Relaxed surfaces of Rb2WOF6 (Cm)

Miller indices refer to the conventional cell with roughly a = 10.1 Å, b = 9.4 Å, c = 6.1 Å, beta = 135.2°. A slab's termination, or an adsorbate's site, needn't be the most stable one. Unless it was free, the lattice is the bulk crystal's, which may come from another functional.

A (11-1) slab (18 F, 3 O, 6 Rb and 3 W atoms), relaxed in r2SCAN+rVV10+U with the first 10 atoms held:
30
Lattice="6.44 0 0 -2.8128 6.1746 0 0 0 28.8791" pbc="T T F"
O 5.246 2.435 13.006
Rb -2.355 6.122 13.203
F 2.802 1.337 13.299
F 2.893 3.598 13.636
W 4.164 2.282 14.333
F 4.462 0.361 14.539
F -1.817 4.03 15.094
F -0.851 2.014 15.651
Rb 0.986 4.159 15.699
F 2.914 2.111 15.873
F 2.797 5.356 8.09
O 1.774 0.112 8.33
F -0.611 1.35 8.802
Rb 0.657 3.872 9.123
F 4.222 4.034 9.305
W -2.365 5.991 9.368
F 0.857 1.357 10.555
Rb 3.676 1.636 10.638
F 2.627 5.637 10.739
F -1.115 5.399 10.792
O 2.734 4.668 17.999
Rb 4.425 2.224 18.248
F 0.318 3.616 18.4
F 0.457 5.887 18.723
W 1.732 4.544 19.394
F 1.983 2.614 19.619
F 5.068 0.129 20.106
F 3.234 4.265 20.594
Rb 1.372 0.203 20.704
F 0.507 4.446 20.939

A (110) slab (18 F, 3 O, 6 Rb and 3 W atoms), relaxed in r2SCAN+rVV10+U with the first 10 atoms held:
30
Lattice="6.0475 0 0 2.6463 5.8711 0 0 0 30.5527" pbc="T T F"
F 3.271 4.499 13.612
Rb 7.05 2.851 13.765
F 4.339 2.782 14.685
F 5.659 5.121 14.685
F 0.625 0.449 15.001
W 3.92 4.534 15.455
O 2.421 4.023 16.125
Rb 4.404 0.737 16.631
F 5.004 3.543 16.755
F 4.339 5.74 16.941
F 5.951 2.951 7.958
Rb 3.717 1.328 8.302
F 0.998 1.238 9.006
F 2.311 3.621 8.979
F 5.927 4.781 9.334
W 6.632 3.007 9.771
O 5.169 2.467 10.498
F 1.74 2.042 11.027
Rb 3.717 5.081 11.039
F 7.06 4.223 11.239
F 7.094 5.225 19.154
F 3.743 1.539 19.345
Rb 4.294 4.362 19.358
F 6.321 1.086 19.951
W 4.601 0.476 20.75
F 2.151 4.669 21.079
F 4.417 2.326 21.393
O 5.755 5.812 21.423
Rb 1.589 2.279 22.061
F 5.506 0.618 22.46

A (021) slab (24 F, 4 O, 8 Rb and 4 W atoms), relaxed in r2SCAN+rVV10+U with the first 15 atoms held:
40
Lattice="6.44 0 0 1.1421 9.7815 0 0 0 28.1579" pbc="T T F"
F 3.13 2.321 12.021
F 4.95 5.555 12.167
W 4.492 3.665 12.418
Rb 1.314 5.978 12.618
Rb 0.785 1.082 12.658
F 4.79 2.127 13.587
F 5.917 4.117 13.684
F 3.241 4.315 13.825
F 7.175 8.927 14.333
O 3.089 7.605 14.394
F 7.085 6.817 15.213
F 1.323 0.269 15.358
W 2.007 8.16 15.61
Rb 4.127 0.692 15.809
Rb 4.74 5.578 15.849
O 2.308 8.076 8.344
F 6.223 0.614 8.463
F 6.006 8.557 8.613
Rb 3.797 1.487 9.399
W 1.282 8.806 9.502
Rb 4.331 6.678 9.731
F 1.44 0.402 10.029
F 6.999 7.062 10.075
F 6.571 9.617 10.936
F 2.338 8.152 11.047
F 3.227 4.433 11.121
O 5.569 3.113 11.198
F 2.296 6.63 16.797
F 3.419 8.623 16.896
F 7.198 8.814 17.036
O 5.784 2.433 17.463
F 3.5 3.799 17.547
F 3.383 1.644 18.315
F 5.291 4.842 18.582
W 4.786 2.943 18.777
Rb 1.057 0.544 18.871
Rb 1.605 5.158 18.988
F 5.049 1.364 19.857
F 6.317 3.267 19.936
F 3.543 3.601 20.15

A (10-1) slab (24 F, 4 O, 8 Rb and 4 W atoms), relaxed in r2SCAN+rVV10+U with the first 18 atoms held:
40
Lattice="7.1611 0 0 0 9.3363 0 0 0 28.3317" pbc="T T F"
F 2.572 3.523 12.043
F 2.572 5.813 12.043
W 4.077 4.668 12.536
Rb 0.186 2.363 12.676
Rb 0.186 6.973 12.676
F 4.568 2.808 12.905
F 4.568 6.528 12.905
F 5.816 4.668 13.441
O 1.494 0 13.964
F 3.296 4.668 14.368
F 6.471 1.145 15.05
F 6.471 8.191 15.05
W 0.815 0 15.542
Rb 4.085 2.305 15.683
Rb 4.085 7.031 15.683
F 1.306 1.86 15.912
F 1.306 7.476 15.912
F 2.554 0 16.448
O 1.332 0 8.198
F 6.058 1.144 8.911
F 6.058 8.192 8.911
W 0.316 0 9.567
Rb 3.642 2.004 9.941
Rb 3.642 7.332 9.941
F 0.774 1.855 10.034
F 0.774 7.481 10.034
F 1.897 0 10.802
O 4.731 4.668 10.942
F 6.448 0 11.319
O 5.27 4.668 16.898
F 0.072 0 17.405
F 3.089 3.519 17.963
F 3.089 5.818 17.963
W 4.6 4.668 18.498
Rb 0.693 2.472 18.607
Rb 0.693 6.865 18.607
F 5.122 2.81 18.783
F 5.122 6.526 18.783
F 6.359 4.668 19.391
F 3.764 4.668 20.242
